Relaxed surfaces of CdO2 (Pnnm)

Miller indices refer to the conventional cell with roughly a = 4.1 Å, b = 5.4 Å, c = 3.4 Å. A slab's termination, or an adsorbate's site, needn't be the most stable one. Unless it was free, the lattice is the bulk crystal's, which may come from another functional.

A (101) slab (10 Cd and 20 O atoms), relaxed in r2SCAN+rVV10:
30
Lattice="5.2875 0 0 0 5.3683 0 0 0 25.7652" pbc="T T F"
O 4.824 0.067 7.204
O 3.107 2.752 7.204
Cd 5.261 2.219 7.632
Cd 2.67 4.903 7.632
O 2.204 1.806 7.917
O 0.439 4.49 7.917
O 4.846 2.312 9.874
O 3.085 4.996 9.874
Cd 2.633 1.846 10.217
Cd 0.011 4.531 10.217
O 0.432 1.38 10.625
O 2.212 4.064 10.625
O 3.072 1.875 12.486
O 4.859 4.559 12.486
Cd 0 1.417 12.883
Cd 2.644 4.101 12.883
O 2.216 0.958 13.279
O 0.428 3.643 13.279
O 4.856 1.453 15.14
O 3.076 4.137 15.14
Cd 2.654 0.987 15.548
Cd 5.277 3.671 15.548
O 0.442 0.521 15.891
O 2.202 3.206 15.891
O 3.083 1.027 17.848
O 4.848 3.712 17.848
Cd 0.026 0.614 18.133
Cd 2.617 3.298 18.133
O 2.18 0.081 18.561
O 0.464 2.766 18.561

A (010) slab (6 Cd and 12 O atoms), relaxed in r2SCAN+rVV10:
18
Lattice="3.4844 0 0 0 4.0838 0 0 0 28.462" pbc="T T F"
O 0 0.706 7.188
Cd 1.742 2.033 7.676
O 0 3.527 7.973
O 1.742 1.413 9.868
Cd 0 4.055 10.245
O 1.742 2.636 10.704
O 0 0.577 12.47
Cd 1.742 2.014 12.914
O 0 3.457 13.337
O 1.742 1.416 15.125
Cd 0 4.055 15.548
O 1.742 2.619 15.992
O 0 0.594 17.758
Cd 1.742 2.013 18.217
O 0 3.455 18.594
O 1.742 1.485 20.489
Cd 0 4.075 20.786
O 1.742 2.748 21.274

A (110) slab (10 Cd and 20 O atoms), relaxed in r2SCAN+rVV10 with the first 12 atoms held:
30
Lattice="3.4844 0 0 0 6.6809 0 0 0 30.0124" pbc="T T F"
Cd 0 0.808 12.251
Cd 1.742 4.148 12.251
O 1.742 2.029 13.126
O 0 4.686 13.654
O 0 6.107 14.08
O 1.742 2.083 14.608
Cd 0 3.304 15.483
Cd 1.742 6.645 15.483
O 1.742 4.526 16.358
O 0 0.502 16.886
O 0 1.922 17.312
O 1.742 4.579 17.84
O 0 6.465 7.278
O 0 1.018 7.675
O 1.742 3.771 8.411
Cd 0 4.868 8.917
Cd 1.742 1.777 9.009
O 1.742 6.33 9.866
O 0 2.204 10.51
O 0 3.589 10.935
O 1.742 6.293 11.316
Cd 1.742 2.421 18.723
Cd 0 5.842 18.71
O 1.742 0.281 19.8
O 0 2.98 20.024
O 0 4.402 20.413
O 1.742 0.236 21.299
Cd 1.742 4.755 21.826
Cd 0 1.828 22.036
O 1.742 2.891 22.733

A (111) slab (20 Cd and 40 O atoms), relaxed in r2SCAN+rVV10:
60
Lattice="6.3323 0 0 2.4977 10.0284 0 0 0 26.2279" pbc="T T F"
Cd 2.727 9.908 7.615
O 6.026 1.882 7.81
O 3.554 8 7.78
O 6.924 6.472 8.346
O 2.674 1.674 8.41
Cd 1.149 3.3 8.394
Cd 5.554 8.216 8.423
O 6.279 5.233 8.542
O 2.186 0.383 8.675
O 2.881 4.547 9.096
O 7.317 9.471 9.145
Cd 2.585 6.788 9.322
Cd 4.58 1.792 9.435
O 3.732 3.922 10.058
O 8.185 8.894 10.168
O 6.932 3.181 10.696
Cd 5.652 5.083 10.696
O 5.027 8.166 10.7
Cd 1.298 0.056 10.766
O 4.284 6.916 10.899
O 6.264 1.903 10.957
O 7.536 6.243 11.342
O 3.178 1.247 11.373
Cd 2.512 3.382 11.908
Cd 6.932 8.377 11.962
O 1.876 5.548 12.447
O 3.802 0.528 12.491
O 5.05 4.851 12.913
O 3.151 9.847 12.966
Cd 5.664 1.713 13.114
Cd 3.747 6.728 13.114
O 4.342 3.608 13.262
O 2.443 8.604 13.315
O 1.193 2.898 13.737
O 5.617 7.907 13.781
Cd 2.483 0.045 14.32
Cd 6.894 5.078 14.266
O 1.818 2.179 14.855
O 6.29 7.212 14.886
O 5.064 1.524 15.271
O 3.209 6.539 15.329
O 4.395 0.246 15.532
Cd 3.698 3.37 15.462
O 2.466 5.289 15.528
Cd 8.174 8.372 15.532
O 5.641 4.561 16.06
O 3.761 9.534 16.169
Cd 0.415 1.635 16.793
Cd 4.909 6.667 16.906
O 6.509 3.984 17.083
O 4.612 8.908 17.132
O 2.81 3.044 17.552
O 7.546 8.223 17.686
Cd 3.846 0.127 17.834
O 2.322 1.752 17.818
Cd 1.939 5.239 17.805
O 6.902 6.983 17.882
O 5.301 1.544 18.418
O 3.939 5.455 18.448
Cd 4.767 3.547 18.613

A (101) slab (14 Cd and 28 O atoms), relaxed in r2SCAN+rVV10 with the first 18 atoms held:
42
Lattice="5.2875 0 0 0 5.3683 0 0 0 31.0665" pbc="T T F"
O 3.075 1.875 12.491
O 4.856 4.559 12.491
Cd 0 1.417 12.883
Cd 2.644 4.101 12.883
O 2.212 0.958 13.274
O 0.432 3.642 13.274
O 4.856 1.453 15.142
O 3.075 4.137 15.142
Cd 2.644 0.994 15.533
Cd 0 3.678 15.533
O 0.432 0.535 15.925
O 2.212 3.22 15.925
O 3.075 1.03 17.793
O 4.856 3.714 17.793
Cd 0 0.571 18.184
Cd 2.644 3.256 18.184
O 2.212 0.113 18.575
O 0.432 2.797 18.575
O 4.824 0.067 7.204
O 3.107 2.752 7.204
Cd 5.261 2.219 7.632
Cd 2.67 4.903 7.632
O 2.204 1.806 7.917
O 0.439 4.49 7.917
O 4.846 2.312 9.874
O 3.085 4.996 9.874
Cd 2.633 1.846 10.217
Cd 0.011 4.531 10.217
O 0.432 1.38 10.625
O 2.212 4.064 10.625
O 4.856 0.608 20.442
O 3.076 3.292 20.442
Cd 2.654 0.142 20.85
Cd 5.277 2.826 20.85
O 2.202 2.36 21.192
O 0.442 5.045 21.192
O 3.083 0.182 23.15
O 4.848 2.866 23.15
Cd 2.617 2.453 23.434
Cd 0.026 5.137 23.434
O 0.464 1.92 23.862
O 2.18 4.605 23.862
